Relaxed structures from a DFT study of the etch step (*NH)3SiF + H2O(g) → (*NH)2SiF(OH) + *NH2 (H2O breaking the Si-N back bond; NH in place of three of the site's O neighbours) on α-cristobalite SiO2(101) with 4.9 single silanols per nm²

They can include metastable forms and reference structures, such as a clean host or a free molecule. Learned potentials proposed many of the starting structures, and made any amorphous part.

A slab (FH20N3O61Si32), relaxed in r2SCAN+rVV10 with the first 40 atoms held:
117
Lattice="12.8567 0 0 -2.0524 12.6918 0 0 0 25" pbc="T T F"
H 7.08 2.814 6
H 3.353 5.987 6
H -0.375 9.16 6
H 8.755 12.333 6
H 1.73 0.184 6.474
H 10.859 3.357 6.474
H 7.132 6.53 6.474
H 3.405 9.703 6.474
O 5.86 1.102 7.332
O 2.133 4.275 7.332
O 11.262 7.448 7.332
O 7.535 10.621 7.332
Si 6.589 2.542 7.355
Si 2.862 5.715 7.355
Si -0.866 8.888 7.355
Si 8.264 12.061 7.355
Si 2.254 0.295 7.843
O 9.267 0.518 7.774
Si 11.383 3.467 7.843
O 5.539 3.691 7.774
Si 7.656 6.64 7.843
O 1.812 6.864 7.774
Si 3.929 9.813 7.843
O 10.941 10.037 7.774
O 0 2.816 7.898
O 9.129 5.989 7.898
O 5.402 9.162 7.898
O 1.675 12.335 7.898
Si 5.232 0.017 8.345
O 2.383 1.84 8.29
Si 1.505 3.19 8.345
O 11.512 5.013 8.29
Si 10.634 6.363 8.345
O 7.785 8.186 8.29
Si 6.907 9.536 8.345
O 4.058 11.358 8.29
O 7.806 2.577 8.414
O 4.078 5.75 8.414
O 0.351 8.923 8.414
O 9.481 12.096 8.414
Si 10.778 11.239 8.848
Si 9.104 1.716 8.852
O 10.407 2.672 8.864
Si 5.378 4.891 8.855
O 6.68 5.846 8.863
Si 1.648 8.064 8.851
O 2.954 9.022 8.873
O -0.772 12.19 8.864
O 5.249 0.635 9.832
O 1.571 3.889 9.796
O 10.665 7.01 9.822
O 6.899 10.147 9.839
O 8.915 1.127 10.348
O 1.44 7.483 10.343
O 10.56 10.675 10.343
O 5.205 4.311 10.357
O 0.281 2.143 11.196
Si 0.943 3.614 11.248
O 9.186 5.384 11.242
Si 4.618 0.432 11.306
Si 10.006 6.778 11.271
O 5.627 8.382 11.299
Si 6.278 9.879 11.311
O 1.899 11.643 11.338
H 4.17 10.781 11.355
O 3.507 1.591 11.551
O -0.141 4.753 11.602
O 9.023 8.004 11.626
N 5.079 11.001 11.75
Si 9.534 1.355 11.828
Si -1.723 10.855 11.846
Si 5.716 4.448 11.889
Si 1.957 7.651 11.868
O -0.257 10.196 11.949
O 11.038 0.784 11.97
O 3.434 7.02 12.025
O 9.647 2.946 12.135
O 7.2 3.843 12.093
O -1.531 12.411 12.243
Si 12.568 1.113 12.311
Si 8.743 4.267 12.335
O 2.1 9.204 12.288
O 2.112 3.69 12.37
O 5.787 5.986 12.357
O 11.179 6.758 12.388
Si 4.965 7.375 12.384
O 7.485 10.006 12.384
Si 1.249 10.583 12.397
N 5.809 0.6 12.512
Si 3.346 2.706 12.718
Si -0.366 5.883 12.745
O 4.713 3.574 12.825
O 0.923 6.858 12.83
Si 8.8 9.142 12.759
O 10.095 10.111 12.841
Si 5.099 12.301 12.849
N 8.595 0.496 12.949
H 5.926 1.54 12.875
H 9.09 0.329 13.817
O -0.132 1.8 13.783
O 8.945 4.873 13.832
O 5.002 8.037 13.874
O 1.326 11.199 13.882
O 2.949 1.977 14.12
H 0.758 1.753 14.162
H 9.854 4.87 14.163
O -0.722 5.164 14.162
O 8.444 8.459 14.191
H 3.307 1.094 14.278
H -0.342 4.293 14.32
H 5.872 8.206 14.255
H 8.899 7.649 14.434
F 4.982 11.74 14.357
H 1.928 10.7 14.499
H 3.507 9.135 14.844
O 3.129 9.884 15.329
H 3.838 10.538 15.296

A slab (FH20N3O61Si32), relaxed in r2SCAN+rVV10 with the first 40 atoms held:
117
Lattice="12.8567 0 0 -2.0524 12.6918 0 0 0 25" pbc="T T F"
H 7.08 2.814 6
H 3.353 5.987 6
H -0.375 9.16 6
H 8.755 12.333 6
H 1.73 0.184 6.474
H 10.859 3.357 6.474
H 7.132 6.53 6.474
H 3.405 9.703 6.474
O 5.86 1.102 7.332
O 2.133 4.275 7.332
O 11.262 7.448 7.332
O 7.535 10.621 7.332
Si 6.589 2.542 7.355
Si 2.862 5.715 7.355
Si -0.866 8.888 7.355
Si 8.264 12.061 7.355
Si 2.254 0.295 7.843
O 9.267 0.518 7.774
Si 11.383 3.467 7.843
O 5.539 3.691 7.774
Si 7.656 6.64 7.843
O 1.812 6.864 7.774
Si 3.929 9.813 7.843
O 10.941 10.037 7.774
O 0 2.816 7.898
O 9.129 5.989 7.898
O 5.402 9.162 7.898
O 1.675 12.335 7.898
Si 5.232 0.017 8.345
O 2.383 1.84 8.29
Si 1.505 3.19 8.345
O 11.512 5.013 8.29
Si 10.634 6.363 8.345
O 7.785 8.186 8.29
Si 6.907 9.536 8.345
O 4.058 11.358 8.29
O 7.806 2.577 8.414
O 4.078 5.75 8.414
O 0.351 8.923 8.414
O 9.481 12.096 8.414
Si 10.778 11.24 8.848
Si 9.103 1.715 8.856
O 10.407 2.672 8.864
Si 5.378 4.891 8.855
O 6.681 5.845 8.863
Si 1.649 8.064 8.853
O 2.953 9.025 8.872
O -0.772 12.19 8.864
O 5.245 0.641 9.828
O 1.565 3.884 9.799
O 10.66 7.008 9.824
O 6.911 10.153 9.832
O 10.557 10.676 10.343
O 8.91 1.132 10.353
O 5.198 4.316 10.358
O 1.456 7.488 10.35
O 0.236 2.164 11.205
Si 0.924 3.624 11.248
O 9.181 5.382 11.249
H 4.163 10.815 11.249
Si 4.596 0.449 11.296
Si 9.995 6.782 11.272
O 5.609 8.387 11.263
Si 6.259 9.885 11.289
O 1.853 11.67 11.317
O 3.496 1.621 11.531
O -0.144 4.783 11.591
O 9.009 8.008 11.619
N 5.057 11.015 11.687
Si 9.5 1.35 11.849
Si 5.698 4.464 11.892
Si 1.953 7.681 11.879
Si -1.749 10.868 11.853
O 11.006 0.788 12.007
O -0.284 10.211 11.982
O 7.18 3.857 12.105
O 3.428 7.062 12.084
O 9.612 2.941 12.162
O -1.559 12.427 12.242
Si 12.539 1.128 12.324
Si 8.724 4.274 12.347
O 2.079 9.239 12.283
O 2.086 3.694 12.377
O 5.774 6.003 12.354
O 11.166 6.771 12.392
Si 4.975 7.405 12.389
O 7.451 10.005 12.381
Si 1.228 10.615 12.394
N 5.781 0.596 12.508
Si 3.33 2.719 12.714
Si -0.372 5.903 12.742
Si 8.77 9.146 12.75
O 4.688 3.598 12.827
O 0.908 6.892 12.837
O 10.059 10.125 12.839
Si 5.058 12.274 12.835
H 5.914 1.532 12.877
N 8.552 0.477 12.956
H 9.049 0.293 13.82
O -0.14 1.813 13.794
O 8.927 4.894 13.839
O 5.09 8.094 13.863
O 1.329 11.256 13.869
O 2.94 1.971 14.108
H 0.756 1.764 14.16
H 9.834 4.882 14.173
O -0.711 5.172 14.158
H 5.985 8.237 14.198
O 8.412 8.452 14.178
H 3.308 1.091 14.26
H -0.35 4.289 14.293
F 4.914 11.633 14.297
H 8.843 7.621 14.398
H 1.904 10.758 14.504
H 3.802 9.693 14.872
H 2.675 8.851 15.446
O 2.97 9.762 15.361

A slab (FH20N3O61Si32), relaxed in r2SCAN+rVV10 with the first 40 atoms held:
117
Lattice="12.8567 0 0 -2.0524 12.6918 0 0 0 25" pbc="T T F"
H 7.08 2.814 6
H 3.353 5.987 6
H -0.375 9.16 6
H 8.755 12.333 6
H 1.73 0.184 6.474
H 10.859 3.357 6.474
H 7.132 6.53 6.474
H 3.405 9.703 6.474
O 5.86 1.102 7.332
O 2.133 4.275 7.332
O 11.262 7.448 7.332
O 7.535 10.621 7.332
Si 6.589 2.542 7.355
Si 2.862 5.715 7.355
Si -0.866 8.888 7.355
Si 8.264 12.061 7.355
Si 2.254 0.295 7.843
O 9.267 0.518 7.774
Si 11.383 3.467 7.843
O 5.539 3.691 7.774
Si 7.656 6.64 7.843
O 1.812 6.864 7.774
Si 3.929 9.813 7.843
O 10.941 10.037 7.774
O 0 2.816 7.898
O 9.129 5.989 7.898
O 5.402 9.162 7.898
O 1.675 12.335 7.898
Si 5.232 0.017 8.345
O 2.383 1.84 8.29
Si 1.505 3.19 8.345
O 11.512 5.013 8.29
Si 10.634 6.363 8.345
O 7.785 8.186 8.29
Si 6.907 9.536 8.345
O 4.058 11.358 8.29
O 7.806 2.577 8.414
O 4.078 5.75 8.414
O 0.351 8.923 8.414
O 9.481 12.096 8.414
Si 5.377 4.889 8.849
Si 10.776 11.24 8.843
Si 9.104 1.715 8.855
O 10.408 2.671 8.863
O 6.68 5.843 8.864
Si 1.652 8.066 8.854
O 2.951 9.031 8.872
O -0.77 12.186 8.866
O 5.244 0.631 9.835
O 1.575 3.894 9.793
O 10.649 7.004 9.826
O 6.901 10.165 9.829
O 8.926 1.12 10.35
O 5.184 4.268 10.33
O 10.545 10.671 10.334
O 1.486 7.513 10.366
O 0.3 2.143 11.195
Si 0.954 3.618 11.247
Si 4.641 0.448 11.32
O 9.219 5.391 11.31
Si 10.025 6.793 11.3
O 5.645 8.387 11.269
Si 6.301 9.876 11.308
H 4.201 10.806 11.327
O 1.946 11.642 11.385
O 3.516 1.586 11.576
O -0.129 4.752 11.609
O 9.047 8.02 11.66
Si 9.555 1.351 11.828
Si 5.742 4.423 11.842
Si -1.733 10.855 11.827
N 5.098 10.997 11.76
Si 2.004 7.648 11.895
O -0.264 10.174 11.909
O 11.059 0.771 11.966
O 7.215 3.779 12.004
O 9.673 2.939 12.129
O 3.492 7.069 12.084
O -1.502 12.407 12.221
Si 12.588 1.108 12.303
Si 8.734 4.238 12.343
O 5.845 5.965 12.254
O 2.129 3.699 12.361
O 11.234 6.786 12.377
Si 5.061 7.367 12.396
O 2.082 9.208 12.37
O 7.514 10.016 12.366
Si 1.222 10.582 12.367
N 5.84 0.616 12.513
Si 3.367 2.73 12.72
H 5.991 1.566 12.839
O 4.741 3.58 12.811
Si -0.339 5.885 12.753
O 0.97 6.84 12.838
Si 8.819 9.16 12.799
O 10.122 10.129 12.859
Si 5.123 12.301 12.852
N 8.618 0.492 12.957
H 9.113 0.332 13.826
O -0.106 1.779 13.781
O 8.788 4.763 13.872
O 5.374 7.917 13.873
O 1.266 11.261 13.853
H 0.795 1.776 14.137
O 2.964 2.034 14.14
H 9.636 5.041 14.231
O -0.68 5.18 14.175
H -0.381 4.275 14.307
O 8.614 8.532 14.27
H 3.425 1.219 14.368
H 4.71 8.464 14.366
H 2.876 9.486 14.414
F 4.968 11.746 14.36
H 7.734 8.183 14.456
H 0.715 10.877 14.54
O 3.568 9.423 15.082
H 3.98 10.298 15.064

A slab (FH20N3O61Si32), relaxed in r2SCAN+rVV10 with the first 40 atoms held:
117
Lattice="12.8567 0 0 -2.0524 12.6918 0 0 0 25" pbc="T T F"
H 7.08 2.814 6
H 3.353 5.987 6
H -0.375 9.16 6
H 8.755 12.333 6
H 1.73 0.184 6.474
H 10.859 3.357 6.474
H 7.132 6.53 6.474
H 3.405 9.703 6.474
O 5.86 1.102 7.332
O 2.133 4.275 7.332
O 11.262 7.448 7.332
O 7.535 10.621 7.332
Si 6.589 2.542 7.355
Si 2.862 5.715 7.355
Si -0.866 8.888 7.355
Si 8.264 12.061 7.355
Si 2.254 0.295 7.843
O 9.267 0.518 7.774
Si 11.383 3.467 7.843
O 5.539 3.691 7.774
Si 7.656 6.64 7.843
O 1.812 6.864 7.774
Si 3.929 9.813 7.843
O 10.941 10.037 7.774
O 0 2.816 7.898
O 9.129 5.989 7.898
O 5.402 9.162 7.898
O 1.675 12.335 7.898
Si 5.232 0.017 8.345
O 2.383 1.84 8.29
Si 1.505 3.19 8.345
O 11.512 5.013 8.29
Si 10.634 6.363 8.345
O 7.785 8.186 8.29
Si 6.907 9.536 8.345
O 4.058 11.358 8.29
O 7.806 2.577 8.414
O 4.078 5.75 8.414
O 0.351 8.923 8.414
O 9.481 12.096 8.414
Si 10.778 11.24 8.849
Si 9.103 1.715 8.856
O 10.407 2.672 8.864
Si 5.378 4.892 8.855
O 6.681 5.845 8.863
Si 1.649 8.064 8.852
O 2.953 9.024 8.873
O -0.772 12.19 8.864
O 5.244 0.64 9.829
O 1.566 3.884 9.799
O 10.661 7.009 9.823
O 6.911 10.152 9.833
O 1.45 7.481 10.345
O 10.562 10.677 10.345
O 8.909 1.134 10.355
O 5.198 4.321 10.36
O 0.24 2.161 11.204
Si 0.924 3.623 11.247
O 9.181 5.381 11.243
Si 4.596 0.452 11.298
Si 9.995 6.781 11.269
O 5.606 8.391 11.266
Si 6.257 9.888 11.29
H 4.163 10.819 11.251
O 1.847 11.675 11.323
O 3.498 1.627 11.531
O -0.147 4.78 11.588
O 9.007 8.007 11.616
N 5.057 11.019 11.689
Si 9.498 1.352 11.851
Si 5.698 4.469 11.894
Si 1.948 7.676 11.873
Si -1.749 10.868 11.857
O 11.005 0.791 12.006
O -0.283 10.213 11.995
O 7.179 3.863 12.108
O 3.424 7.053 12.074
O 9.61 2.943 12.167
O -1.562 12.426 12.248
Si 12.538 1.129 12.324
Si 8.724 4.277 12.345
O 2.082 9.235 12.264
O 2.085 3.696 12.378
O 5.772 6.008 12.358
O 11.164 6.768 12.391
Si 4.966 7.406 12.384
O 7.45 10.004 12.381
Si 1.233 10.611 12.396
N 5.78 0.599 12.509
Si 3.33 2.723 12.714
Si -0.374 5.9 12.739
Si 8.769 9.143 12.75
O 4.687 3.604 12.829
O 0.905 6.89 12.834
O 10.056 10.123 12.839
Si 5.056 12.275 12.842
H 5.914 1.535 12.878
N 8.551 0.479 12.958
H 9.046 0.298 13.824
O -0.142 1.82 13.792
O 8.928 4.909 13.834
O 5.062 8.098 13.86
O 1.355 11.235 13.877
O 2.94 1.976 14.109
H 0.753 1.769 14.16
H 9.833 4.894 14.171
O -0.711 5.165 14.154
H 5.951 8.274 14.197
O 8.413 8.444 14.176
H 3.32 1.103 14.27
H -0.363 4.275 14.279
F 4.914 11.638 14.301
H 8.813 7.592 14.374
H 1.925 10.715 14.497
H 3.722 9.373 14.809
O 2.953 9.642 15.335
H 2.543 8.813 15.597

A slab (FH20N3O61Si32), relaxed in r2SCAN+rVV10 with the first 40 atoms held:
117
Lattice="12.8567 0 0 -2.0524 12.6918 0 0 0 25" pbc="T T F"
H 7.08 2.814 6
H 3.353 5.987 6
H -0.375 9.16 6
H 8.755 12.333 6
H 1.73 0.184 6.474
H 10.859 3.357 6.474
H 7.132 6.53 6.474
H 3.405 9.703 6.474
O 5.86 1.102 7.332
O 2.133 4.275 7.332
O 11.262 7.448 7.332
O 7.535 10.621 7.332
Si 6.589 2.542 7.355
Si 2.862 5.715 7.355
Si -0.866 8.888 7.355
Si 8.264 12.061 7.355
Si 2.254 0.295 7.843
O 9.267 0.518 7.774
Si 11.383 3.467 7.843
O 5.539 3.691 7.774
Si 7.656 6.64 7.843
O 1.812 6.864 7.774
Si 3.929 9.813 7.843
O 10.941 10.037 7.774
O 0 2.816 7.898
O 9.129 5.989 7.898
O 5.402 9.162 7.898
O 1.675 12.335 7.898
Si 5.232 0.017 8.345
O 2.383 1.84 8.29
Si 1.505 3.19 8.345
O 11.512 5.013 8.29
Si 10.634 6.363 8.345
O 7.785 8.186 8.29
Si 6.907 9.536 8.345
O 4.058 11.358 8.29
O 7.806 2.577 8.414
O 4.078 5.75 8.414
O 0.351 8.923 8.414
O 9.481 12.096 8.414
Si 9.099 1.711 8.867
O 10.404 2.666 8.866
Si 5.379 4.896 8.852
O 6.683 5.845 8.861
Si 1.648 8.063 8.851
O 2.951 9.028 8.872
Si 10.783 11.239 8.851
O -0.772 12.195 8.862
O 5.212 0.647 9.827
O 1.536 3.875 9.803
O 10.635 7.003 9.828
O 6.994 10.152 9.824
O 1.447 7.485 10.341
O 8.869 1.12 10.368
O 5.194 4.344 10.361
O 10.629 10.667 10.351
H 4.066 10.537 11.104
O 0.055 2.252 11.199
Si 0.832 3.668 11.232
O 5.632 8.356 11.226
Si 6.262 9.85 11.233
H 5.068 11.847 11.155
Si 4.599 0.579 11.324
O 9.102 5.46 11.297
Si 9.959 6.836 11.281
O 3.437 1.708 11.499
O -0.184 4.883 11.537
N 4.94 10.893 11.474
O 1.939 11.791 11.548
O 9.006 8.098 11.599
Si 9.412 1.377 11.889
Si 5.652 4.526 11.905
Si 1.949 7.708 11.865
Si -1.739 10.942 11.873
O 10.904 0.785 12.08
H 6.218 1.938 12.086
O 9.542 2.983 12.091
O 7.119 3.871 12.127
O 3.424 7.081 12.055
O -0.263 10.346 12.136
O 2.091 9.281 12.203
O -1.61 12.52 12.183
Si 12.442 1.185 12.328
N 5.862 1.026 12.372
O 1.965 3.699 12.387
Si 8.669 4.311 12.36
O 5.785 6.05 12.379
O 11.13 6.834 12.403
Si 4.964 7.436 12.387
O 7.4 10.042 12.374
Si 1.279 10.652 12.507
Si 3.267 2.795 12.701
Si -0.397 5.969 12.725
Si 8.752 9.224 12.741
O 4.579 3.732 12.813
O 0.887 6.953 12.826
O 10.029 10.22 12.831
N 8.485 0.563 13.073
H 4.553 11.016 13.368
Si 6.862 0.44 13.61
H 9.129 0.096 13.705
O -0.198 1.842 13.803
O 5.04 8.186 13.818
O 8.88 4.862 13.871
O 2.894 2.082 14.116
O -0.731 5.215 14.128
O 1.417 11.105 14.052
O 4.358 11.644 14.096
H 0.7 1.772 14.159
H 9.785 4.85 14.206
H 5.906 8.321 14.218
O 8.41 8.545 14.176
H -0.291 4.377 14.305
H 2.332 11.208 14.359
H 3.53 1.496 14.535
H 8.966 7.834 14.502
F 6.659 1.334 14.908

A slab (FH20N3O61Si32), relaxed in r2SCAN+rVV10 with the first 40 atoms held:
117
Lattice="12.8567 0 0 -2.0524 12.6918 0 0 0 25" pbc="T T F"
H 7.08 2.814 6
H 3.353 5.987 6
H -0.375 9.16 6
H 8.755 12.333 6
H 1.73 0.184 6.474
H 10.859 3.357 6.474
H 7.132 6.53 6.474
H 3.405 9.703 6.474
O 5.86 1.102 7.332
O 2.133 4.275 7.332
O 11.262 7.448 7.332
O 7.535 10.621 7.332
Si 6.589 2.542 7.355
Si 2.862 5.715 7.355
Si -0.866 8.888 7.355
Si 8.264 12.061 7.355
Si 2.254 0.295 7.843
O 9.267 0.518 7.774
Si 11.383 3.467 7.843
O 5.539 3.691 7.774
Si 7.656 6.64 7.843
O 1.812 6.864 7.774
Si 3.929 9.813 7.843
O 10.941 10.037 7.774
O 0 2.816 7.898
O 9.129 5.989 7.898
O 5.402 9.162 7.898
O 1.675 12.335 7.898
Si 5.232 0.017 8.345
O 2.383 1.84 8.29
Si 1.505 3.19 8.345
O 11.512 5.013 8.29
Si 10.634 6.363 8.345
O 7.785 8.186 8.29
Si 6.907 9.536 8.345
O 4.058 11.358 8.29
O 7.806 2.577 8.414
O 4.078 5.75 8.414
O 0.351 8.923 8.414
O 9.481 12.096 8.414
Si 1.647 8.064 8.849
Si 9.099 1.71 8.87
O 10.404 2.665 8.865
Si 5.378 4.896 8.85
O 6.682 5.846 8.863
O 2.952 9.029 8.874
Si 10.784 11.239 8.85
O -0.771 12.195 8.861
O 5.215 0.644 9.828
O 1.543 3.873 9.803
O 10.62 7.005 9.827
O 7.007 10.143 9.826
O 1.447 7.488 10.34
O 10.635 10.664 10.348
O 8.87 1.118 10.371
O 5.183 4.344 10.357
H 4.115 10.541 11.011
H 5.115 11.841 11.139
O 0.054 2.252 11.194
Si 0.838 3.664 11.233
O 5.62 8.36 11.237
Si 6.295 9.834 11.24
Si 4.616 0.579 11.333
O 9.122 5.464 11.333
Si 9.968 6.847 11.297
O 3.446 1.697 11.515
O -0.169 4.883 11.54
N 4.962 10.887 11.451
O 9.009 8.102 11.624
O 1.977 11.784 11.567
Si 9.422 1.379 11.892
Si 5.661 4.517 11.895
Si 1.957 7.697 11.862
Si -1.72 10.943 11.865
O 3.432 7.062 12.039
O 10.911 0.777 12.072
H 6.262 1.933 12.07
O 9.55 2.982 12.094
O 7.124 3.849 12.086
O -0.239 10.343 12.108
O 2.119 9.269 12.214
O -1.589 12.523 12.168
Si 12.449 1.178 12.319
N 5.889 1.032 12.369
O 1.971 3.681 12.389
Si 8.664 4.303 12.37
O 5.803 6.04 12.374
O 11.161 6.847 12.389
Si 4.971 7.413 12.384
O 7.415 10.024 12.387
Si 1.295 10.64 12.506
Si 3.28 2.793 12.711
Si -0.385 5.968 12.731
O 4.59 3.734 12.813
O 0.906 6.947 12.832
Si 8.788 9.23 12.78
O 10.055 10.236 12.832
N 8.496 0.566 13.083
H 4.543 11.086 13.11
Si 6.871 0.413 13.604
H 9.144 0.102 13.714
O -0.198 1.835 13.796
O 8.779 4.813 13.898
O 5.196 8.062 13.855
O 4.368 11.578 13.965
O 2.935 2.096 14.139
O -0.712 5.215 14.13
H 4.72 8.848 14.135
O 1.419 11.072 14.058
H 0.686 1.74 14.177
H 9.65 5.042 14.241
H -0.34 4.34 14.277
O 8.647 8.592 14.254
H 2.331 11.239 14.342
H 7.817 8.159 14.473
H 3.638 1.668 14.634
F 6.642 1.223 14.95

A slab (FH20N3O61Si32), relaxed in r2SCAN+rVV10 with the first 40 atoms held:
117
Lattice="12.8567 0 0 -2.0524 12.6918 0 0 0 25" pbc="T T F"
H 7.08 2.814 6
H 3.353 5.987 6
H -0.375 9.16 6
H 8.755 12.333 6
H 1.73 0.184 6.474
H 10.859 3.357 6.474
H 7.132 6.53 6.474
H 3.405 9.703 6.474
O 5.86 1.102 7.332
O 2.133 4.275 7.332
O 11.262 7.448 7.332
O 7.535 10.621 7.332
Si 6.589 2.542 7.355
Si 2.862 5.715 7.355
Si -0.866 8.888 7.355
Si 8.264 12.061 7.355
Si 2.254 0.295 7.843
O 9.267 0.518 7.774
Si 11.383 3.467 7.843
O 5.539 3.691 7.774
Si 7.656 6.64 7.843
O 1.812 6.864 7.774
Si 3.929 9.813 7.843
O 10.941 10.037 7.774
O 0 2.816 7.898
O 9.129 5.989 7.898
O 5.402 9.162 7.898
O 1.675 12.335 7.898
Si 5.232 0.017 8.345
O 2.383 1.84 8.29
Si 1.505 3.19 8.345
O 11.512 5.013 8.29
Si 10.634 6.363 8.345
O 7.785 8.186 8.29
Si 6.907 9.536 8.345
O 4.058 11.358 8.29
O 7.806 2.577 8.414
O 4.078 5.75 8.414
O 0.351 8.923 8.414
O 9.481 12.096 8.414
Si 10.779 11.24 8.843
Si 9.101 1.711 8.868
O 10.405 2.667 8.865
Si 5.378 4.896 8.853
O 6.682 5.845 8.862
Si 1.647 8.066 8.854
O 2.953 9.029 8.875
O -0.77 12.189 8.863
O 5.23 0.6 9.85
O 1.553 3.879 9.8
O 10.623 7.003 9.828
O 7.025 10.135 9.826
O 10.572 10.666 10.331
O 8.882 1.116 10.366
O 5.181 4.349 10.362
O 1.446 7.523 10.36
H 4.117 10.522 10.992
H 5.116 11.827 11.116
O 0.12 2.207 11.176
Si 0.864 3.64 11.231
O 5.634 8.345 11.238
Si 6.302 9.824 11.233
O 9.124 5.446 11.316
Si 9.97 6.828 11.295
Si 4.644 0.542 11.363
N 4.966 10.871 11.423
O 3.482 1.673 11.514
O -0.172 4.832 11.55
O 9.008 8.078 11.635
O 1.972 11.76 11.611
Si -1.737 10.911 11.831
Si 9.447 1.37 11.882
Si 5.662 4.507 11.902
Si 1.946 7.691 11.891
O 10.945 0.777 12.041
O 3.432 7.079 12.045
O -0.257 10.272 11.966
O 9.562 2.974 12.091
O 7.128 3.845 12.087
H 6.222 1.909 12.204
O -1.57 12.48 12.176
Si 12.484 1.152 12.306
O 2.073 9.245 12.341
N 5.894 0.97 12.433
O 2.001 3.673 12.382
Si 8.67 4.291 12.363
O 5.785 6.027 12.397
O 11.166 6.814 12.386
Si 4.975 7.415 12.393
O 7.421 10.012 12.385
Si 1.231 10.625 12.495
Si 3.295 2.763 12.71
Si -0.39 5.923 12.732
O 4.606 3.701 12.821
O 0.906 6.896 12.839
Si 8.786 9.211 12.783
O 10.067 10.204 12.832
N 8.543 0.541 13.066
H 4.631 11.023 13.136
Si 6.934 0.342 13.631
H 9.197 0.033 13.656
O -0.162 1.818 13.778
O 8.794 4.814 13.886
O 5.199 8.074 13.859
O 1.223 11.197 14.011
O 4.545 11.494 14.005
H 0.737 1.763 14.134
O 2.917 2.047 14.121
O -0.723 5.177 14.134
H 4.797 8.912 14.106
H 9.67 5.023 14.229
H -0.385 4.285 14.264
O 8.645 8.585 14.262
H 3.534 1.411 14.496
H 7.813 8.157 14.484
H 0.941 10.624 14.726
F 6.735 1.167 14.971

A slab (FH20N3O61Si32), relaxed in r2SCAN+rVV10 with the first 40 atoms held:
117
Lattice="12.8567 0 0 -2.0524 12.6918 0 0 0 25" pbc="T T F"
H 7.08 2.814 6
H 3.353 5.987 6
H -0.375 9.16 6
H 8.755 12.333 6
H 1.73 0.184 6.474
H 10.859 3.357 6.474
H 7.132 6.53 6.474
H 3.405 9.703 6.474
O 5.86 1.102 7.332
O 2.133 4.275 7.332
O 11.262 7.448 7.332
O 7.535 10.621 7.332
Si 6.589 2.542 7.355
Si 2.862 5.715 7.355
Si -0.866 8.888 7.355
Si 8.264 12.061 7.355
Si 2.254 0.294 7.843
O 9.266 0.518 7.774
Si 11.383 3.467 7.843
O 5.539 3.691 7.774
Si 7.656 6.64 7.843
O 1.812 6.864 7.774
Si 3.929 9.813 7.843
O 10.942 10.037 7.774
O 0 2.816 7.898
O 9.129 5.989 7.898
O 5.402 9.162 7.898
O 1.675 12.335 7.898
Si 5.232 0.017 8.345
O 2.383 1.84 8.29
Si 1.505 3.19 8.345
O 11.512 5.013 8.29
Si 10.634 6.363 8.345
O 7.785 8.186 8.29
Si 6.907 9.536 8.345
O 4.058 11.358 8.29
O 7.806 2.577 8.414
O 4.078 5.75 8.414
O 0.351 8.923 8.414
O 9.48 12.096 8.414
Si 9.099 1.71 8.869
O 10.405 2.665 8.866
Si 5.38 4.896 8.851
O 6.682 5.846 8.861
Si 1.649 8.064 8.851
O 2.951 9.029 8.871
Si 10.783 11.239 8.851
O -0.772 12.195 8.863
O 5.196 0.654 9.822
O 1.538 3.87 9.807
O 10.64 7.011 9.824
O 6.991 10.162 9.82
O 1.461 7.479 10.34
O 10.628 10.664 10.35
O 8.867 1.123 10.372
O 5.203 4.337 10.359
H 4.072 10.563 11.124
O 0.045 2.268 11.218
Si 0.836 3.676 11.24
O 5.631 8.377 11.225
Si 6.266 9.868 11.235
H 5.074 11.872 11.188
Si 4.6 0.6 11.327
O 9.109 5.477 11.297
Si 9.967 6.851 11.279
O 3.439 1.727 11.512
O -0.166 4.903 11.541
N 4.949 10.913 11.493
O 9.014 8.113 11.597
O 1.946 11.818 11.585
Si 9.421 1.392 11.889
Si 5.67 4.536 11.898
Si 1.965 7.718 11.862
Si -1.731 10.945 11.867
H 6.296 1.925 11.97
O 10.904 0.781 12.078
O 9.564 2.999 12.068
O 7.136 3.878 12.123
O 3.437 7.09 12.069
O -0.255 10.347 12.125
O 2.105 9.296 12.176
O -1.602 12.525 12.167
N 5.896 1.058 12.327
Si 12.441 1.182 12.331
O 1.965 3.699 12.402
Si 8.685 4.32 12.355
O 5.81 6.064 12.351
O 11.139 6.849 12.399
Si 4.98 7.445 12.386
O 7.41 10.059 12.368
Si 1.284 10.653 12.512
Si 3.285 2.818 12.713
Si -0.385 5.992 12.725
Si 8.76 9.239 12.738
O 4.59 3.765 12.816
O 0.898 6.977 12.829
O 10.04 10.229 12.835
N 8.487 0.614 13.093
H 4.548 11.076 13.363
Si 6.856 0.496 13.604
H 9.126 0.152 13.735
O -0.21 1.813 13.817
O 5.078 8.177 13.825
O 8.901 4.857 13.869
O 2.959 2.112 14.142
O -0.727 5.248 14.131
O 1.403 11.059 14.069
O 4.343 11.705 14.091
H 0.673 1.718 14.197
H 9.811 4.864 14.192
H 5.954 8.316 14.203
O 8.407 8.56 14.172
H -0.237 4.451 14.355
H 2.309 11.21 14.38
H 8.966 7.855 14.506
H 3.681 1.733 14.65
F 6.615 1.401 14.889
